Relaxed structures from a DFT study of interstitial B at the 1/2⟨110⟩ edge dislocation in Ir (Fm-3m)

They can include metastable forms and reference structures, such as a clean host or a free molecule. Learned potentials proposed many of the starting structures, and made any amorphous part.

The defect in the dipole's cell (BIr744), relaxed in PBEsol with the first 498 atoms held:
745
Lattice="42.242 0 0 0.0701 26.5451 2.3458 0 0 9.383" pbc="T T T"
Ir 2.668 1.22 0.73
Ir 5.489 1.352 0.706
Ir 8.315 1.439 0.677
Ir 11.181 1.449 0.669
Ir 14.026 1.4 0.69
Ir 28.224 7.383 0.734
Ir 30.926 7.353 0.733
Ir 33.63 7.372 0.733
Ir 36.332 7.435 0.734
Ir 25.526 7.457 0.736
Ir 39.026 7.532 0.736
Ir 22.84 7.565 0.741
Ir 41.702 7.654 0.747
Ir 36.507 0.834 0.788
Ir 39.303 0.955 0.769
Ir 42.103 1.085 0.75
Ir 20.177 7.7 0.76
Ir 2.107 7.796 0.775
Ir 17.555 7.863 0.803
Ir 4.707 7.96 0.83
Ir 7.276 8.044 0.896
Ir 9.841 8.022 0.949
Ir 12.414 8.031 0.931
Ir 14.977 8.009 0.867
Ir 6.8 3.602 1.431
Ir 9.733 3.622 1.377
Ir 12.665 3.618 1.392
Ir 37.836 3.08 1.538
Ir 40.616 3.198 1.523
Ir 1.162 3.329 1.503
Ir 3.962 3.468 1.474
Ir 15.565 3.534 1.456
Ir 26.924 9.634 1.507
Ir 29.598 9.582 1.502
Ir 32.273 9.576 1.502
Ir 34.949 9.616 1.505
Ir 24.257 9.728 1.515
Ir 37.622 9.698 1.511
Ir 40.283 9.813 1.522
Ir 0.686 9.95 1.541
Ir 21.604 9.854 1.529
Ir 34.857 16.272 1.474
Ir 37.472 16.372 1.509
Ir 40.096 16.521 1.542
Ir 35.063 2.984 1.55
Ir 18.97 10.005 1.554
Ir 3.313 10.1 1.57
Ir 5.931 10.223 1.606
Ir 13.737 10.248 1.623
Ir 16.351 10.158 1.589
Ir 8.541 10.271 1.633
Ir 11.137 10.272 1.638
Ir 0.492 16.664 1.564
Ir 3.149 16.787 1.577
Ir 5.818 16.881 1.584
Ir 8.494 16.936 1.588
Ir 11.169 16.945 1.59
Ir 13.844 16.908 1.586
Ir 8.284 5.759 2.011
Ir 11.192 5.761 1.983
Ir 14.15 5.728 2.069
Ir 17.116 5.632 2.23
Ir 5.264 5.703 2.182
Ir 36.094 18.517 2.24
Ir 30.916 5.138 2.314
Ir 33.652 5.159 2.313
Ir 36.393 5.227 2.308
Ir 39.138 5.327 2.3
Ir 41.892 5.447 2.288
Ir 19.923 5.49 2.277
Ir 2.424 5.579 2.26
Ir 30.942 11.795 2.265
Ir 33.597 11.81 2.27
Ir 36.253 11.873 2.282
Ir 38.904 11.98 2.296
Ir 41.544 12.115 2.315
Ir 1.937 12.261 2.339
Ir 38.68 18.671 2.3
Ir 41.312 18.822 2.337
Ir 40.864 25.39 2.347
Ir 1.424 25.523 2.329
Ir 4.221 25.648 2.309
Ir 7.017 25.749 2.291
Ir 9.823 25.798 2.282
Ir 12.638 25.779 2.285
Ir 17.726 12.317 2.352
Ir 4.569 12.395 2.368
Ir 15.094 12.433 2.383
Ir 7.204 12.476 2.398
Ir 9.835 12.503 2.415
Ir 12.462 12.49 2.409
Ir 1.739 18.95 2.353
Ir 4.428 19.056 2.357
Ir 7.128 19.131 2.358
Ir 9.832 19.166 2.358
Ir 12.534 19.152 2.358
Ir 38.052 25.254 2.368
Ir 6.901 1.404 3.036
Ir 12.611 1.437 3.022
Ir 9.741 1.451 3.015
Ir 34.894 14.053 3.044
Ir 35.109 0.785 3.143
Ir 37.904 0.892 3.124
Ir 40.702 1.019 3.105
Ir 1.263 1.153 3.086
Ir 4.078 1.289 3.065
Ir 15.44 1.345 3.052
Ir 26.874 7.415 3.08
Ir 29.575 7.362 3.079
Ir 32.278 7.357 3.079
Ir 34.981 7.399 3.079
Ir 24.181 7.507 3.083
Ir 37.68 7.48 3.08
Ir 21.505 7.63 3.094
Ir 40.367 7.59 3.086
Ir 0.788 7.722 3.104
Ir 18.86 7.777 3.123
Ir 3.413 7.877 3.145
Ir 37.529 14.145 3.074
Ir 40.161 14.284 3.102
Ir 0.554 14.429 3.126
Ir 3.196 14.561 3.144
Ir 16.465 14.604 3.149
Ir 0.226 21.094 3.146
Ir 2.979 21.211 3.135
Ir 5.723 21.307 3.128
Ir 13.938 21.339 3.125
Ir 8.463 21.368 3.123
Ir 11.2 21.38 3.123
Ir 16.264 7.949 3.179
Ir 5.994 8.019 3.209
Ir 13.695 8.034 3.247
Ir 5.849 14.661 3.157
Ir 8.505 14.715 3.168
Ir 11.159 14.723 3.171
Ir 13.813 14.687 3.163
Ir 36.879 20.834 3.233
Ir 39.701 20.963 3.17
Ir 8.557 8.041 3.273
Ir 11.129 8.018 3.297
Ir 8.262 3.624 3.741
Ir 11.193 3.619 3.722
Ir 2.56 3.398 3.836
Ir 5.374 3.54 3.803
Ir 16.979 3.456 3.82
Ir 14.134 3.597 3.773
Ir 28.261 9.602 3.85
Ir 30.936 9.573 3.847
Ir 33.611 9.59 3.849
Ir 36.164 16.313 3.837
Ir 33.677 2.951 3.899
Ir 36.449 3.028 3.89
Ir 39.225 3.137 3.877
Ir 42.009 3.262 3.859
Ir 25.59 9.676 3.856
Ir 36.286 9.652 3.853
Ir 22.928 9.787 3.867
Ir 38.954 9.752 3.861
Ir 20.285 9.927 3.886
Ir 41.608 9.879 3.876
Ir 2.001 10.024 3.9
Ir 17.659 10.085 3.916
Ir 4.623 10.17 3.934
Ir 38.783 16.446 3.872
Ir 41.413 16.594 3.9
Ir 1.818 16.728 3.917
Ir 4.482 16.838 3.927
Ir 7.156 16.914 3.933
Ir 9.832 16.946 3.935
Ir 12.507 16.933 3.934
Ir 15.18 16.873 3.929
Ir 40.962 23.214 3.93
Ir 1.507 23.342 3.911
Ir 4.286 23.459 3.897
Ir 7.058 23.548 3.886
Ir 9.83 23.593 3.882
Ir 12.601 23.575 3.884
Ir 15.043 10.213 3.953
Ir 7.238 10.257 3.968
Ir 9.84 10.274 3.984
Ir 12.435 10.265 3.979
Ir 38.165 23.075 3.957
Ir 9.744 5.763 4.33
Ir 6.777 5.737 4.43
Ir 12.648 5.752 4.35
Ir 15.676 5.691 4.517
Ir 37.765 5.274 4.65
Ir 21.305 5.423 4.634
Ir 40.514 5.385 4.641
Ir 1.031 5.513 4.623
Ir 3.833 5.646 4.58
Ir 18.526 5.561 4.604
Ir 29.616 11.803 4.613
Ir 32.269 11.797 4.612
Ir 34.925 11.836 4.621
Ir 37.58 11.921 4.634
Ir 37.382 18.587 4.618
Ir 5.619 25.703 4.646
Ir 14.04 25.745 4.637
Ir 8.418 25.781 4.63
Ir 11.232 25.798 4.628
Ir 29.547 5.148 4.66
Ir 32.284 5.142 4.66
Ir 35.022 5.188 4.657
Ir 40.225 12.045 4.651
Ir 0.62 12.187 4.672
Ir 19.04 12.241 4.683
Ir 3.253 12.332 4.699
Ir 5.886 12.443 4.729
Ir 16.41 12.382 4.713
Ir 13.778 12.468 4.744
Ir 39.99 18.75 4.668
Ir 0.401 18.888 4.692
Ir 3.081 19.006 4.701
Ir 5.777 19.098 4.703
Ir 13.885 19.127 4.703
Ir 8.48 19.154 4.704
Ir 11.183 19.165 4.704
Ir 36.641 25.188 4.726
Ir 39.46 25.323 4.703
Ir 42.266 25.457 4.684
Ir 2.823 25.587 4.665
Ir 8.52 12.495 4.755
Ir 11.148 12.501 4.761
Ir 42.103 1.085 5.442
Ir 2.668 1.22 5.422
Ir 5.489 1.353 5.398
Ir 8.315 1.439 5.369
Ir 11.181 1.449 5.36
Ir 14.027 1.4 5.381
Ir 28.224 7.383 5.425
Ir 30.926 7.353 5.424
Ir 33.63 7.372 5.425
Ir 36.332 7.435 5.425
Ir 25.526 7.457 5.427
Ir 39.026 7.532 5.428
Ir 22.84 7.565 5.433
Ir 41.702 7.653 5.439
Ir 33.577 14.03 5.377
Ir 36.212 14.091 5.404
Ir 38.845 14.211 5.434
Ir 36.507 0.834 5.479
Ir 39.303 0.955 5.46
Ir 20.177 7.7 5.451
Ir 2.107 7.796 5.467
Ir 17.555 7.863 5.494
Ir 4.706 7.96 5.521
Ir 41.478 14.357 5.46
Ir 1.874 14.498 5.481
Ir 4.521 14.617 5.497
Ir 7.177 14.694 5.509
Ir 9.832 14.725 5.517
Ir 12.485 14.711 5.514
Ir 15.139 14.652 5.502
Ir 38.296 20.897 5.538
Ir 41.089 21.03 5.501
Ir 1.604 21.155 5.486
Ir 4.352 21.263 5.477
Ir 7.094 21.343 5.471
Ir 9.832 21.38 5.468
Ir 12.568 21.366 5.469
Ir 7.276 8.044 5.588
Ir 9.841 8.022 5.641
Ir 12.414 8.031 5.622
Ir 14.977 8.009 5.559
Ir 15.564 3.534 6.148
Ir 6.8 3.602 6.122
Ir 9.733 3.622 6.068
Ir 12.665 3.618 6.084
Ir 35.063 2.984 6.241
Ir 37.836 3.08 6.229
Ir 40.616 3.198 6.214
Ir 1.162 3.329 6.194
Ir 3.962 3.468 6.166
Ir 26.924 9.634 6.198
Ir 29.598 9.582 6.194
Ir 32.273 9.576 6.193
Ir 34.949 9.616 6.197
Ir 24.257 9.728 6.206
Ir 37.622 9.698 6.203
Ir 40.283 9.813 6.213
Ir 0.686 9.95 6.232
Ir 21.604 9.854 6.221
Ir 18.97 10.005 6.245
Ir 34.857 16.272 6.165
Ir 37.472 16.372 6.201
Ir 40.096 16.521 6.234
Ir 2.897 23.403 6.249
Ir 5.673 23.508 6.236
Ir 13.988 23.544 6.232
Ir 8.444 23.577 6.229
Ir 11.215 23.592 6.228
Ir 3.313 10.1 6.262
Ir 5.931 10.223 6.298
Ir 13.737 10.248 6.314
Ir 16.351 10.158 6.28
Ir 8.541 10.271 6.324
Ir 11.137 10.272 6.33
Ir 0.492 16.664 6.256
Ir 3.149 16.787 6.269
Ir 5.818 16.881 6.276
Ir 8.494 16.936 6.28
Ir 11.169 16.945 6.281
Ir 13.844 16.908 6.277
Ir 36.757 23.004 6.319
Ir 39.565 23.145 6.288
Ir 0.115 23.28 6.266
Ir 8.284 5.759 6.702
Ir 11.192 5.761 6.675
Ir 14.15 5.728 6.76
Ir 17.116 5.632 6.922
Ir 5.264 5.703 6.873
Ir 36.094 18.518 6.931
Ir 30.916 5.138 7.006
Ir 33.652 5.159 7.005
Ir 36.393 5.227 7
Ir 39.138 5.327 6.992
Ir 41.892 5.447 6.98
Ir 19.923 5.49 6.968
Ir 2.424 5.579 6.952
Ir 30.942 11.795 6.957
Ir 33.597 11.81 6.962
Ir 36.253 11.873 6.973
Ir 38.904 11.98 6.988
Ir 41.544 12.115 7.006
Ir 1.936 12.261 7.031
Ir 17.726 12.317 7.043
Ir 38.68 18.671 6.992
Ir 41.312 18.822 7.029
Ir 1.739 18.95 7.044
Ir 4.428 19.056 7.048
Ir 7.128 19.131 7.049
Ir 9.832 19.166 7.05
Ir 12.534 19.152 7.049
Ir 40.864 25.39 7.039
Ir 1.424 25.523 7.02
Ir 4.221 25.648 7.001
Ir 7.017 25.749 6.983
Ir 9.823 25.798 6.973
Ir 12.638 25.779 6.977
Ir 4.569 12.395 7.059
Ir 15.094 12.433 7.075
Ir 7.204 12.476 7.089
Ir 9.835 12.503 7.106
Ir 12.462 12.49 7.101
Ir 38.052 25.254 7.06
Ir 15.44 1.345 7.743
Ir 6.901 1.405 7.728
Ir 12.611 1.437 7.714
Ir 9.741 1.451 7.706
Ir 34.894 14.053 7.735
Ir 35.109 0.785 7.834
Ir 37.904 0.892 7.816
Ir 40.702 1.019 7.797
Ir 1.264 1.153 7.778
Ir 4.078 1.289 7.756
Ir 26.874 7.415 7.772
Ir 29.575 7.362 7.77
Ir 32.278 7.357 7.77
Ir 34.981 7.399 7.771
Ir 24.181 7.507 7.775
Ir 37.68 7.48 7.772
Ir 21.505 7.63 7.786
Ir 40.367 7.59 7.777
Ir 0.788 7.722 7.796
Ir 18.86 7.777 7.815
Ir 3.413 7.877 7.837
Ir 37.529 14.145 7.766
Ir 40.161 14.284 7.794
Ir 0.554 14.429 7.817
Ir 3.196 14.561 7.835
Ir 16.465 14.604 7.841
Ir 5.849 14.661 7.849
Ir 0.226 21.094 7.838
Ir 2.979 21.211 7.827
Ir 5.723 21.307 7.819
Ir 13.938 21.339 7.817
Ir 8.463 21.368 7.815
Ir 11.2 21.38 7.814
Ir 16.264 7.949 7.87
Ir 5.994 8.019 7.9
Ir 13.695 8.034 7.938
Ir 8.505 14.715 7.86
Ir 11.159 14.723 7.863
Ir 13.813 14.687 7.855
Ir 36.879 20.834 7.925
Ir 39.701 20.963 7.862
Ir 8.558 8.041 7.964
Ir 11.129 8.018 7.988
Ir 8.262 3.625 8.433
Ir 11.194 3.619 8.413
Ir 2.56 3.398 8.527
Ir 5.374 3.54 8.494
Ir 16.979 3.456 8.511
Ir 14.134 3.597 8.465
Ir 28.261 9.602 8.542
Ir 30.935 9.573 8.539
Ir 33.611 9.59 8.54
Ir 25.59 9.676 8.547
Ir 36.286 9.652 8.545
Ir 36.164 16.312 8.528
Ir 33.677 2.951 8.591
Ir 36.449 3.028 8.582
Ir 39.225 3.137 8.568
Ir 42.009 3.262 8.551
Ir 22.928 9.787 8.558
Ir 38.954 9.752 8.553
Ir 20.285 9.927 8.577
Ir 41.608 9.879 8.567
Ir 2.001 10.024 8.591
Ir 17.659 10.085 8.608
Ir 4.623 10.17 8.625
Ir 15.043 10.213 8.644
Ir 38.783 16.446 8.564
Ir 41.413 16.594 8.592
Ir 1.818 16.728 8.609
Ir 4.482 16.838 8.619
Ir 7.156 16.914 8.624
Ir 9.832 16.946 8.627
Ir 12.507 16.933 8.625
Ir 15.18 16.873 8.62
Ir 38.165 23.075 8.649
Ir 40.962 23.214 8.622
Ir 1.507 23.342 8.603
Ir 4.286 23.459 8.588
Ir 7.058 23.548 8.577
Ir 9.83 23.593 8.574
Ir 12.601 23.575 8.575
Ir 7.238 10.257 8.659
Ir 9.84 10.274 8.675
Ir 12.435 10.265 8.671
Ir 9.744 5.764 9.022
Ir 12.648 5.752 9.041
Ir 6.776 5.737 9.122
Ir 15.676 5.691 9.209
Ir 35.022 5.188 9.348
Ir 37.765 5.274 9.342
Ir 21.305 5.423 9.326
Ir 40.515 5.385 9.332
Ir 1.031 5.513 9.315
Ir 3.833 5.646 9.271
Ir 18.526 5.561 9.295
Ir 29.616 11.803 9.304
Ir 32.269 11.797 9.303
Ir 34.925 11.836 9.313
Ir 37.58 11.921 9.326
Ir 40.225 12.045 9.342
Ir 37.382 18.586 9.31
Ir 5.619 25.703 9.337
Ir 14.04 25.745 9.329
Ir 8.418 25.781 9.322
Ir 11.232 25.798 9.319
Ir 29.547 5.148 9.351
Ir 32.284 5.142 9.352
Ir 0.62 12.187 9.363
Ir 19.04 12.241 9.374
Ir 3.253 12.332 9.39
Ir 5.886 12.443 9.421
Ir 16.41 12.382 9.404
Ir 8.52 12.495 9.446
Ir 13.777 12.468 9.436
Ir 39.99 18.75 9.36
Ir 0.401 18.888 9.384
Ir 3.081 19.006 9.393
Ir 5.777 19.098 9.395
Ir 13.885 19.127 9.395
Ir 8.48 19.154 9.395
Ir 11.183 19.165 9.395
Ir 36.641 25.188 9.417
Ir 39.46 25.323 9.395
Ir 42.266 25.457 9.375
Ir 2.823 25.587 9.356
Ir 11.148 12.501 9.452
Ir 33.577 14.03 10.068
Ir 36.212 14.091 10.096
Ir 38.845 14.211 10.126
Ir 41.478 14.357 10.152
Ir 1.874 14.498 10.172
Ir 4.521 14.617 10.188
Ir 7.177 14.694 10.201
Ir 9.832 14.725 10.209
Ir 12.485 14.711 10.206
Ir 15.139 14.652 10.194
Ir 38.296 20.897 10.23
Ir 41.089 21.03 10.192
Ir 1.604 21.155 10.178
Ir 4.352 21.263 10.168
Ir 7.094 21.343 10.162
Ir 9.832 21.38 10.16
Ir 12.568 21.366 10.161
Ir 2.897 23.403 10.941
Ir 5.673 23.508 10.928
Ir 13.988 23.544 10.924
Ir 8.444 23.577 10.92
Ir 11.215 23.592 10.92
Ir 36.757 23.004 11.011
Ir 39.565 23.145 10.979
Ir 0.115 23.28 10.957
Ir 19.676 1.134 0.742
Ir 16.853 1.281 0.72
Ir 30.921 0.742 0.82
Ir 25.298 0.84 0.784
Ir 28.099 0.754 0.811
Ir 33.722 0.761 0.809
Ir 22.493 0.981 0.762
Ir 26.751 2.993 1.548
Ir 23.976 3.098 1.532
Ir 21.185 3.236 1.514
Ir 18.385 3.382 1.49
Ir 32.246 16.244 1.452
Ir 27.044 16.293 1.471
Ir 29.644 16.259 1.453
Ir 24.425 16.396 1.508
Ir 21.801 16.557 1.541
Ir 29.524 2.942 1.558
Ir 32.298 2.942 1.558
Ir 19.163 16.705 1.563
Ir 16.509 16.825 1.577
Ir 30.954 18.493 2.133
Ir 25.8 18.539 2.227
Ir 28.369 18.532 2.161
Ir 33.526 18.467 2.176
Ir 25.436 5.244 2.307
Ir 28.177 5.168 2.314
Ir 22.687 5.354 2.296
Ir 28.288 11.824 2.27
Ir 25.635 11.896 2.283
Ir 22.988 12.014 2.299
Ir 20.353 12.16 2.322
Ir 23.221 18.699 2.299
Ir 20.577 18.859 2.333
Ir 17.913 18.99 2.349
Ir 21.045 25.437 2.34
Ir 18.238 25.577 2.32
Ir 15.441 25.698 2.3
Ir 15.229 19.091 2.355
Ir 26.742 25.126 2.399
Ir 29.596 25.112 2.446
Ir 32.43 25.095 2.43
Ir 35.246 25.14 2.399
Ir 23.869 25.267 2.354
Ir 29.631 14.028 3.022
Ir 32.26 14.018 3.023
Ir 27 14.076 3.041
Ir 26.696 0.783 3.143
Ir 23.897 0.904 3.118
Ir 21.084 1.059 3.097
Ir 18.267 1.207 3.076
Ir 24.367 14.173 3.075
Ir 21.737 14.325 3.105
Ir 19.104 14.474 3.128
Ir 22.149 20.997 3.139
Ir 19.407 21.137 3.132
Ir 16.671 21.254 3.128
Ir 29.501 0.734 3.16
Ir 32.323 0.745 3.163
Ir 24.952 20.828 3.212
Ir 33.902 20.767 3.398
Ir 28.238 20.783 3.504
Ir 31.041 20.751 3.463
Ir 19.787 3.307 3.849
Ir 30.946 16.248 3.794
Ir 33.549 16.249 3.806
Ir 25.735 16.338 3.833
Ir 28.346 16.269 3.804
Ir 30.907 2.93 3.903
Ir 25.365 3.038 3.887
Ir 28.135 2.957 3.9
Ir 22.583 3.163 3.869
Ir 23.116 16.476 3.871
Ir 20.484 16.632 3.899
Ir 17.839 16.769 3.917
Ir 23.726 23.096 3.946
Ir 20.931 23.259 3.925
Ir 18.147 23.393 3.902
Ir 15.372 23.503 3.89
Ir 26.633 22.899 4.011
Ir 35.347 22.943 3.998
Ir 29.631 22.935 4.089
Ir 32.46 22.917 4.06
Ir 27.091 18.514 4.535
Ir 29.663 18.499 4.485
Ir 32.243 18.479 4.495
Ir 24.063 5.295 4.647
Ir 24.31 11.949 4.636
Ir 26.961 11.854 4.621
Ir 34.808 18.478 4.553
Ir 24.515 18.61 4.61
Ir 26.807 5.2 4.656
Ir 21.669 12.084 4.655
Ir 21.9 18.782 4.662
Ir 19.249 18.927 4.687
Ir 16.574 19.045 4.698
Ir 25.301 25.186 4.716
Ir 22.453 25.358 4.697
Ir 19.641 25.506 4.674
Ir 16.839 25.64 4.655
Ir 28.139 25.088 4.766
Ir 31.015 25.102 4.79
Ir 33.838 25.105 4.762
Ir 19.677 1.133 5.433
Ir 16.853 1.28 5.411
Ir 28.319 14.039 5.375
Ir 30.946 14.018 5.367
Ir 25.683 14.116 5.402
Ir 23.051 14.244 5.437
Ir 30.913 0.733 5.508
Ir 25.298 0.837 5.474
Ir 28.097 0.751 5.497
Ir 33.722 0.761 5.501
Ir 22.491 0.981 5.452
Ir 20.42 14.397 5.463
Ir 17.784 14.543 5.484
Ir 23.489 20.919 5.458
Ir 20.77 21.068 5.477
Ir 18.041 21.199 5.475
Ir 15.301 21.301 5.471
Ir 26.622 20.804 5.73
Ir 35.395 20.794 5.662
Ir 29.635 20.758 5.816
Ir 32.458 20.753 5.79
Ir 32.247 16.243 6.143
Ir 29.649 16.253 6.142
Ir 29.522 2.937 6.248
Ir 32.296 2.938 6.248
Ir 26.75 2.991 6.241
Ir 23.977 3.096 6.224
Ir 21.187 3.234 6.206
Ir 18.386 3.382 6.181
Ir 27.046 16.283 6.159
Ir 24.425 16.392 6.197
Ir 21.801 16.558 6.23
Ir 16.759 23.451 6.241
Ir 19.164 16.703 6.254
Ir 16.509 16.825 6.269
Ir 25.158 22.998 6.284
Ir 22.334 23.184 6.278
Ir 19.533 23.328 6.254
Ir 28.131 22.895 6.386
Ir 31.038 22.923 6.425
Ir 33.909 22.916 6.379
Ir 28.372 18.496 6.846
Ir 30.954 18.497 6.825
Ir 25.811 18.515 6.92
Ir 33.527 18.466 6.868
Ir 25.436 5.244 6.998
Ir 28.177 5.167 7.004
Ir 22.687 5.354 6.987
Ir 28.288 11.823 6.961
Ir 25.635 11.896 6.974
Ir 22.988 12.014 6.991
Ir 20.354 12.159 7.013
Ir 23.219 18.715 6.983
Ir 20.579 18.856 7.022
Ir 17.913 18.99 7.039
Ir 15.229 19.09 7.046
Ir 21.043 25.433 7.029
Ir 18.239 25.576 7.01
Ir 15.44 25.698 6.991
Ir 26.711 25.11 7.087
Ir 29.569 25.088 7.121
Ir 32.429 25.095 7.123
Ir 35.244 25.14 7.09
Ir 23.885 25.261 7.053
Ir 29.631 14.028 7.715
Ir 32.26 14.018 7.715
Ir 27 14.073 7.732
Ir 24.872 20.763 7.745
Ir 26.701 0.786 7.836
Ir 23.896 0.905 7.809
Ir 21.084 1.058 7.788
Ir 18.267 1.207 7.768
Ir 24.367 14.171 7.767
Ir 21.736 14.326 7.796
Ir 19.104 14.472 7.819
Ir 22.113 20.991 7.82
Ir 19.397 21.136 7.82
Ir 16.666 21.255 7.818
Ir 29.504 0.737 7.85
Ir 32.321 0.743 7.852
Ir 28.236 20.751 8.139
Ir 33.905 20.768 8.089
Ir 31.047 20.758 8.158
Ir 19.786 3.308 8.54
Ir 30.946 16.248 8.487
Ir 33.549 16.248 8.497
Ir 25.737 16.335 8.526
Ir 28.347 16.267 8.496
Ir 30.911 2.934 8.595
Ir 25.364 3.039 8.578
Ir 28.136 2.958 8.592
Ir 22.584 3.162 8.561
Ir 23.112 16.471 8.558
Ir 20.484 16.635 8.591
Ir 17.839 16.768 8.608
Ir 23.695 23.107 8.624
Ir 20.923 23.255 8.61
Ir 18.146 23.393 8.592
Ir 15.37 23.504 8.582
Ir 26.767 22.939 8.681
Ir 35.348 22.944 8.689
Ir 29.601 22.925 8.763
Ir 32.472 22.918 8.755
Ir 27.083 18.521 9.223
Ir 29.662 18.506 9.172
Ir 32.241 18.479 9.187
Ir 34.807 18.477 9.244
Ir 26.807 5.2 9.348
Ir 24.063 5.295 9.338
Ir 24.31 11.95 9.328
Ir 26.962 11.855 9.313
Ir 21.669 12.085 9.346
Ir 24.508 18.592 9.302
Ir 16.839 25.64 9.347
Ir 21.899 18.791 9.354
Ir 19.244 18.925 9.379
Ir 16.572 19.045 9.389
Ir 25.302 25.191 9.408
Ir 22.456 25.351 9.388
Ir 19.639 25.507 9.365
B 25.26 21.715 9.528
Ir 28.152 25.099 9.467
Ir 31.011 25.097 9.472
Ir 33.84 25.106 9.454
Ir 28.317 14.046 10.067
Ir 30.945 14.02 10.059
Ir 25.683 14.117 10.096
Ir 23.051 14.244 10.127
Ir 20.42 14.401 10.154
Ir 17.785 14.543 10.176
Ir 23.446 20.867 10.211
Ir 20.738 21.072 10.168
Ir 18.032 21.199 10.167
Ir 15.301 21.302 10.163
Ir 35.405 20.794 10.35
Ir 29.645 20.763 10.503
Ir 32.472 20.756 10.481
Ir 26.857 20.761 10.554
Ir 19.532 23.33 10.948
Ir 16.759 23.452 10.934
Ir 22.299 23.185 10.976
Ir 28.229 22.939 11.142
Ir 31.038 22.925 11.104
Ir 33.917 22.916 11.071
Ir 25.216 23.05 11.104
